Relaxed structures from a DFT study of N on Al's site in AlN (P63mc)

They can include metastable forms, forms that only their symmetry keeps from distorting, and reference structures, such as a clean host or a free molecule. Many lattices were held, and may come from another functional. Learned potentials proposed many of the starting structures, and made any amorphous part.

A supercell with the defect (79 Al and 81 N atoms, charge -2), relaxed in HSE06:
160
Lattice="-12.4285 0 0 6.2142 -5.3817 9.9579 -1.5536 13.4542 0" pbc="T T T"
Al -12.381 7.094 0.007
Al -9.301 7.15 0.005
Al -10.851 9.87 0.002
Al -4.624 9.893 0.012
Al -6.231 12.571 0.002
Al -3.259 12.774 0.046
Al -1.425 9.565 0.15
N -1.25 11.411 0.233
N -7.754 -0.902 1.901
N -4.661 -0.894 1.9
N -1.608 -0.846 1.898
N -9.312 1.802 1.904
N -6.221 1.79 1.895
N -3.126 1.816 1.9
N -0.02 1.812 1.91
N -10.869 4.468 1.907
N -7.758 4.486 1.901
N -4.673 4.481 1.885
N -1.567 4.486 1.9
N -3.124 7.147 1.891
N 0.016 7.134 1.909
N -9.312 7.155 1.911
N -6.212 7.178 1.892
N -10.876 9.83 1.912
N -7.764 9.865 1.898
N -4.647 9.87 1.906
N -1.553 9.703 2.007
Al -1.538 11.638 2.302
N -10.853 -0.889 2.412
Al -10.878 0.911 2.484
Al -7.782 0.883 2.481
Al -4.668 0.899 2.485
Al -1.559 0.925 2.511
Al -9.312 3.576 2.486
Al -6.217 3.577 2.482
Al -3.118 3.598 2.491
Al -0.007 3.59 2.492
Al -10.862 6.252 2.497
Al -7.757 6.274 2.492
Al -4.67 6.265 2.483
Al -1.559 6.272 2.492
Al -3.132 8.924 2.536
Al -9.317 8.963 2.482
Al -6.212 8.976 2.479
Al -10.861 11.646 2.488
Al -7.771 11.664 2.485
Al -4.664 11.669 2.504
Al 0.037 8.922 2.551
N -9.248 -1.843 4.418
N -6.201 -1.793 4.385
N -3.123 -1.796 4.392
N -0.086 -1.849 4.352
N -7.768 0.895 4.391
N -4.66 0.896 4.389
N -1.56 0.907 4.404
N 1.548 0.99 4.42
N -9.307 3.602 4.396
N -6.211 3.579 4.384
N -3.109 3.59 4.39
N -0.008 3.611 4.4
N -7.757 6.279 4.401
N -4.663 6.265 4.375
N -1.559 6.278 4.391
N 1.553 6.27 4.396
N -3.137 8.937 4.412
N 0.012 8.947 4.43
N -9.312 8.959 4.377
N -6.214 8.972 4.37
Al 1.533 -0.908 4.648
Al -7.759 -0.907 4.985
Al -4.661 -0.903 4.985
Al -1.553 -0.912 4.968
Al -9.319 1.801 4.986
Al -6.216 1.782 4.974
Al -3.111 1.795 4.987
Al -0.005 1.812 4.99
Al -7.754 4.479 4.974
Al -4.663 4.481 4.984
Al -1.56 4.49 4.991
Al 1.56 4.48 4.987
Al -9.327 7.183 4.96
Al -6.192 7.19 4.972
Al -3.118 7.161 4.998
Al -0.004 7.162 4.999
Al -7.766 9.867 4.973
Al -4.668 9.866 4.991
Al -1.574 9.861 4.962
Al 1.566 9.858 4.993
N 1.541 -0.89 6.784
N -6.227 -3.585 6.856
N -3.106 -3.588 6.868
N -0.009 -3.599 6.873
N 3.092 -3.587 6.883
N -7.76 -0.891 6.884
N -4.659 -0.907 6.883
N -1.565 -0.891 6.874
N -6.206 1.779 6.872
N -3.109 1.795 6.883
N -0.01 1.814 6.89
N 3.124 1.809 6.892
N -7.745 4.49 6.889
N -4.66 4.47 6.862
N -1.554 4.487 6.891
N 1.571 4.49 6.895
N -9.336 7.2 6.851
N -6.191 7.191 6.853
N -3.107 7.172 6.873
N -0.004 7.166 6.892
Al -7.75 6.318 7.327
Al 0.014 -1.785 7.409
Al 3.074 -1.768 7.406
Al 1.55 0.877 7.406
Al -6.214 -1.803 7.483
Al -3.103 -1.809 7.482
Al -7.761 0.893 7.469
Al -4.651 0.881 7.47
Al -1.553 0.894 7.466
Al -6.186 3.57 7.467
Al -3.111 3.592 7.491
Al 0.006 3.598 7.48
Al 3.13 3.596 7.483
Al -4.661 6.275 7.537
Al -1.571 6.283 7.493
Al 1.558 6.294 7.468
Al -6.218 8.977 7.534
Al -3.119 8.963 7.469
Al -0.013 8.974 7.462
Al 3.099 9.005 7.464
N -7.966 6.618 9.204
N -4.695 -4.296 9.329
N 0.002 -1.793 9.342
N 3.076 -1.741 9.336
N 1.547 0.909 9.336
N -4.513 6.157 9.327
N -1.559 -4.492 9.367
N 1.542 -4.471 9.369
N 4.595 -4.345 9.357
N -3.076 -1.784 9.377
N -6.241 -1.745 9.377
N -4.625 0.853 9.369
N -1.532 0.894 9.369
N 4.662 0.905 9.375
N -6.136 3.469 9.353
N -3.071 3.538 9.384
N 0.032 3.61 9.379
N 3.153 3.594 9.389
N -1.526 6.285 9.38
N 1.562 6.311 9.369
Al -3.148 -3.621 9.948
Al -0.027 -3.588 9.942
Al 3.056 -3.508 9.949
Al -1.541 -0.902 9.947
Al 1.531 -0.879 9.932
Al 4.64 -0.889 9.95
Al 0.008 1.807 9.942
Al 3.093 1.775 9.947
Al -3.153 7.15 9.949
Al -6.203 -3.562 9.955
Al -4.646 -0.938 9.955
Al -1.552 4.494 9.953
